Relaxed structures: La2GeMoO8

In La2GeMoO8, every La atom was replaced by Sc or Lu. Each began in the structure of La2GeMoO8, and the atoms and the lattice relaxed within its symmetry.

La2GeMoO8 (I-4), relaxed in HSE06:
{"group": "I-4", "cell": {"a": 5.281, "c": 11.697}, "sites": [["Ge", "2b", 0, 0, 0.5], ["La", "2a", 0, 0, 0], ["La", "2c", 0, 0.5, 0.25], ["Mo", "2d", 0, 0.5, 0.75], ["O", "8g", 0.1383, 0.7479, 0.8286], ["O", "8g", 0.1495, 0.239, 0.4166]]}

La2GeMoO8 (I-4), relaxed in PBEsol:
{"group": "I-4", "cell": {"a": 5.265, "c": 11.591}, "sites": [["Ge", "2b", 0, 0, 0.5], ["La", "2a", 0, 0, 0], ["La", "2c", 0, 0.5, 0.25], ["Mo", "2d", 0, 0.5, 0.75], ["O", "8g", 0.1437, 0.7489, 0.8303], ["O", "8g", 0.154, 0.2387, 0.4151]]}

Sc2GeMoO8 (I-4), relaxed in PBEsol:
{"group": "I-4", "cell": {"a": 4.888, "c": 10.457}, "sites": [["Ge", "2b", 0, 0, 0.5], ["Mo", "2d", 0, 0.5, 0.75], ["O", "8g", 0.1755, 0.769, 0.8341], ["O", "8g", 0.1884, 0.247, 0.4105], ["Sc", "2a", 0, 0, 0], ["Sc", "2c", 0, 0.5, 0.25]]}

Sc2GeMoO8 (I-4), relaxed in r2SCAN:
{"group": "I-4", "cell": {"a": 4.9, "c": 10.535}, "sites": [["Ge", "2b", 0, 0, 0.5], ["Mo", "2d", 0, 0.5, 0.75], ["O", "8g", 0.1731, 0.7687, 0.833], ["O", "8g", 0.1849, 0.2475, 0.412], ["Sc", "2a", 0, 0, 0], ["Sc", "2c", 0, 0.5, 0.25]]}

Lu2GeMoO8 (I-4), relaxed in PBEsol:
{"group": "I-4", "cell": {"a": 5.019, "c": 10.792}, "sites": [["Ge", "2b", 0, 0, 0.5], ["Lu", "2a", 0, 0, 0], ["Lu", "2c", 0, 0.5, 0.25], ["Mo", "2d", 0, 0.5, 0.75], ["O", "8g", 0.163, 0.762, 0.8332], ["O", "8g", 0.1753, 0.2443, 0.4115]]}

Lu2GeMoO8 (I-4), relaxed in r2SCAN:
{"group": "I-4", "cell": {"a": 5.031, "c": 10.856}, "sites": [["Ge", "2b", 0, 0, 0.5], ["Lu", "2a", 0, 0, 0], ["Lu", "2c", 0, 0.5, 0.25], ["Mo", "2d", 0, 0.5, 0.75], ["O", "8g", 0.1608, 0.7619, 0.8324], ["O", "8g", 0.1722, 0.2444, 0.4127]]}

Lu2GeMoO8 (I-4), held on the lattice of La2GeMoO8, relaxed in HSE06:
{"group": "I-4", "cell": {"a": 5.282, "c": 11.697}, "sites": [["Ge", "2b", 0, 0, 0.5], ["Lu", "2a", 0, 0, 0], ["Lu", "2c", 0, 0.5, 0.25], ["Mo", "2d", 0, 0.5, 0.75], ["O", "8g", 0.1483, 0.754, 0.8251], ["O", "8g", 0.1607, 0.2484, 0.4199]]}

Lu2GeMoO8 (I-4), held on the lattice of La2GeMoO8, relaxed in PBEsol:
{"group": "I-4", "cell": {"a": 5.265, "c": 11.591}, "sites": [["Ge", "2b", 0, 0, 0.5], ["Lu", "2a", 0, 0, 0], ["Lu", "2c", 0, 0.5, 0.25], ["Mo", "2d", 0, 0.5, 0.75], ["O", "8g", 0.152, 0.7577, 0.8261], ["O", "8g", 0.1648, 0.2494, 0.4184]]}

Lu2GeMoO8 (I-4), held on the lattice of La2GeMoO8, relaxed in r2SCAN:
{"group": "I-4", "cell": {"a": 5.292, "c": 11.702}, "sites": [["Ge", "2b", 0, 0, 0.5], ["Lu", "2a", 0, 0, 0], ["Lu", "2c", 0, 0.5, 0.25], ["Mo", "2d", 0, 0.5, 0.75], ["O", "8g", 0.1506, 0.7568, 0.8251], ["O", "8g", 0.1627, 0.2481, 0.4198]]}
